Relaxed point defects in Nb3Fe3Al2 (R-3m)

Each is one defect in a periodic cell, named by the atoms that it adds and removes. Nearby atoms may have rearranged, and its site needn't be the most stable one. Unless it was free, the lattice is the bulk crystal's, which may come from another functional.

One Nb vacancy (Al12Fe18Nb17, net moment 0.6 μB), relaxed in r2SCAN:
47
Lattice="-4.985 -8.6343 0 9.97 0 0 -4.985 -2.8781 8.1707" pbc="T T T"
Fe -2.493 -4.317 0
Fe 2.493 -4.317 0
Fe 4.985 0 0
Nb -2.479 -7.187 0.495
Nb 2.479 -7.187 0.495
Nb 0 -2.894 0.495
Nb 4.985 -2.878 0.481
Fe -6.163 -9.314 1.971
Fe -3.807 -9.314 1.971
Al -1.285 -9.291 2.046
Al 1.285 -9.291 2.046
Fe -4.985 -7.274 1.971
Fe 0 -7.155 1.973
Al -3.704 -5.101 2.046
Fe -1.212 -5.057 1.973
Fe 1.212 -5.057 1.973
Al 3.704 -5.101 2.046
Al -2.419 -2.876 2.046
Al 2.419 -2.876 2.046
Nb -2.539 -7.222 3.584
Nb 2.539 -7.222 3.584
Nb 0 -2.824 3.584
Nb 4.985 -2.878 3.654
Fe -4.985 -5.756 4.085
Nb 0 -5.756 4.085
Fe -2.493 -1.439 4.085
Fe 2.493 -1.439 4.085
Nb -4.985 -8.634 4.517
Nb 0 -8.688 4.587
Nb -2.539 -4.29 4.587
Nb 2.539 -4.29 4.587
Al -2.419 -8.636 6.125
Al 2.419 -8.636 6.125
Al -3.704 -6.411 6.125
Al 3.704 -6.411 6.125
Al -1.285 -2.221 6.125
Al 1.285 -2.221 6.125
Fe -1.212 -6.456 6.197
Fe 1.212 -6.456 6.197
Fe 0 -4.357 6.197
Fe 4.985 -4.239 6.2
Fe 3.807 -2.198 6.2
Fe 6.163 -2.198 6.2
Nb -4.985 -8.634 7.69
Nb 0 -8.619 7.676
Nb -2.479 -4.325 7.676
Nb 2.479 -4.325 7.676

One Fe vacancy (Al12Fe17Nb18, net moment 2.8 μB), relaxed in r2SCAN:
47
Lattice="-4.985 -8.6343 0 9.97 0 0 -4.985 -2.8781 8.1707" pbc="T T T"
Fe 0.007 -8.633 0.006
Fe 2.494 -4.324 0.006
Fe 7.46 -4.307 0.006
Nb 0.148 -0.086 0.175
Nb 2.513 -7.207 0.533
Nb -2.418 -7.119 0.484
Nb -0.028 -2.981 0.484
Nb 4.974 -2.872 0.522
Al -1.359 -9.255 2.026
Fe 0.011 -7.158 1.984
Al -3.723 -5.082 2.046
Fe 1.219 -5.065 1.984
Fe -1.228 -5.047 1.999
Al -2.445 -2.869 2.046
Al 2.35 -2.83 2.026
Al 1.256 -9.3 2.056
Al 3.698 -5.072 2.056
Fe -6.166 -9.366 2.179
Fe -4.942 -7.246 2.179
Nb -2.538 -7.173 3.587
Nb 2.532 -7.218 3.567
Nb 4.948 -2.857 3.607
Nb -0.042 -2.85 3.587
Fe -2.507 -10.065 4.087
Fe 2.457 -10.074 4.104
Nb -0.003 -5.755 4.102
Fe 4.968 -5.726 4.104
Nb -0.026 -8.686 4.599
Nb -4.984 -8.635 4.58
Nb -2.553 -4.282 4.598
Nb 2.525 -4.269 4.599
Al -2.426 -8.64 6.139
Al 2.411 -8.623 6.125
Al -3.717 -6.425 6.121
Al 3.688 -6.411 6.125
Fe 4.976 -4.276 6.119
Al -1.28 -2.203 6.121
Al 1.285 -2.213 6.139
Fe 3.791 -2.189 6.148
Fe 6.191 -2.171 6.119
Fe -1.221 -6.472 6.206
Fe 1.202 -6.45 6.215
Fe 0.01 -4.341 6.206
Nb -2.4 -4.371 7.591
Nb -4.984 -8.635 7.681
Nb -0.006 -8.607 7.679
Nb 2.466 -4.326 7.679

One Al vacancy (Al11Fe18Nb18), relaxed in r2SCAN:
47
Lattice="-4.985 -8.6343 0 9.97 0 0 -4.985 -2.8781 8.1707" pbc="T T T"
Nb -2.447 -7.178 0.493
Nb 0.025 -2.926 0.501
Nb 5.003 -2.892 0.5
Nb 2.458 -7.166 0.589
Al -1.268 -9.307 2.011
Al 1.289 -9.308 2.046
Fe 0.01 -7.166 1.987
Al -3.696 -5.082 2.039
Fe -1.199 -5.052 1.982
Fe 1.228 -5.036 1.993
Al -2.402 -2.878 2.043
Al 2.445 -2.878 2.043
Fe -3.757 -9.354 2.092
Fe -6.184 -9.338 2.103
Fe -4.975 -7.224 2.098
Al 3.718 -5.082 2.075
Nb -2.527 -7.224 3.497
Nb 2.538 -7.212 3.592
Nb 5.003 -2.864 3.586
Nb 0.025 -2.83 3.585
Fe -2.495 -9.958 4.119
Fe -4.951 -5.774 4.096
Nb 0.011 -5.751 4.101
Fe -2.474 -1.44 4.086
Nb -5.021 -8.633 4.541
Nb -0.011 -8.668 4.579
Nb -2.525 -4.32 4.6
Nb 2.573 -4.24 4.631
Fe -1.199 -10.668 6.075
Al 2.412 -8.634 6.128
Al -3.666 -6.562 6.099
Al 3.722 -6.412 6.132
Fe -4.931 -4.305 6.061
Al -1.263 -2.221 6.124
Fe 6.208 -2.192 6.055
Al -3.666 -10.706 6.157
Fe -1.199 -6.601 6.182
Fe 1.223 -6.442 6.201
Fe 0.054 -4.328 6.195
Nb -2.412 -4.394 7.625
Nb -5.021 -8.635 7.715
Nb -0.011 -8.6 7.677
Nb 2.461 -4.314 7.656
Fe -2.495 -7.31 8.137
Fe -4.951 -11.493 8.161
Fe -7.459 -7.194 8.17
Nb -4.974 -2.882 8.155
